Relaxed structures from a DFT study of these cases:
- the sublimation Ta2Br10(s) → Ta2Br10(g); molecular crystal, 3 formula units per primitive cell
- the sublimation 1/2 Ta2Br10(s) → TaBr5(g); molecular crystal, 3 formula units per primitive cell
- gaseous Ta2Br10 in the saturated vapor over solid Ta2Br10; molecular crystal, 3 formula units per primitive cell
- gaseous TaBr5 in the saturated vapor over solid Ta2Br10; molecular crystal, 3 formula units per primitive cell
- gaseous TaBr5, the monomer of Ta2Br10; 3 formula units per primitive cell

They can include metastable forms, forms that only their symmetry keeps from distorting, and reference structures, such as a clean host or a free molecule. Many lattices were held, and may come from another functional.

The crystal (Ta2Br10), relaxed in rev-vdW-DF2 with the lattice free:
{"group": "C2/m", "cell": {"a": 19.438, "b": 18.727, "c": 6.137, "beta": 90.51}, "sites": [["Br", "4i", 0.0526, 0.5, 0.7332], ["Br", "4i", 0.1142, 0, 0.2179], ["Br", "4i", 0.2193, 0, 0.758], ["Br", "8j", 0.0562, 0.3066, 0.7494], ["Br", "8j", 0.0633, 0.0984, 0.7504], ["Br", "8j", 0.1035, 0.4018, 0.2678], ["Br", "8j", 0.1107, 0.1931, 0.236], ["Br", "8j", 0.2231, 0.1932, 0.7416], ["Br", "8j", 0.2295, 0.4019, 0.7743], ["Ta", "4h", 0, 0.3894, 0.5], ["Ta", "8j", 0.1669, 0.1106, 0.9883]]}

A free molecule (10 Br and 2 Ta atoms), relaxed in rev-vdW-DF2:
12
pbc="F F F"
Br -0.727 -2.982 0.36
Br -0.507 0.643 -2.98
Br 0.591 -2.758 -2.955
Br -2.988 -1.787 -2.136
Br 0.727 2.982 -0.36
Br 0.507 -0.643 2.98
Br -0.591 2.758 2.955
Br 2.988 1.787 2.136
Br 1.631 -0.443 -0.373
Br -1.631 0.443 0.373
Ta -0.695 -1.317 -1.475
Ta 0.695 1.317 1.475
